Relaxed structures from a DFT study of gaseous SiH3(iBu); name: isobutylsilane

They can include metastable forms and fragments. An ion may have rearranged or come apart. Learned potentials proposed many of the starting structures.

The neutral form of SiH3(iBu) (4 C, 12 H and 1 Si atoms, singlet), relaxed in ωB97X-D3(BJ):
17
pbc="F F F"
Si -1.76 -1.374 -0.54
H -1.321 -1.72 -1.918
H -3.245 -1.265 -0.549
H -1.373 -2.493 0.364
C 0.975 1.496 1.008
C 0.484 0.156 0.454
C 1.355 -0.3 -0.72
C -1.004 0.233 0.065
H 2.026 1.434 1.335
H 0.908 2.283 0.237
H 0.369 1.819 1.87
H 0.58 -0.598 1.257
H 1.252 0.391 -1.574
H 1.08 -1.307 -1.071
H 2.419 -0.327 -0.436
H -1.148 1.004 -0.714
H -1.597 0.568 0.934

The cation of SiH3(iBu) (4 C, 12 H and 1 Si atoms, charge +1, doublet), relaxed in ωB97X-D3(BJ):
17
pbc="F F F"
Si -0.104 -2.122 0.121
H 0.835 -3.17 0.561
H -1.255 -1.876 1.007
H -0.384 -2.075 -1.324
C -0.028 0.937 -1.445
C 0.266 0.747 0.037
C -0.874 1.135 0.97
C 1.078 -0.438 0.419
H -0.908 0.341 -1.739
H 0.823 0.648 -2.08
H -0.272 1.989 -1.651
H 1.138 1.448 0.285
H -0.617 0.983 2.029
H -1.139 2.192 0.825
H -1.776 0.544 0.737
H 1.916 -0.71 -0.243
H 1.299 -0.574 1.491
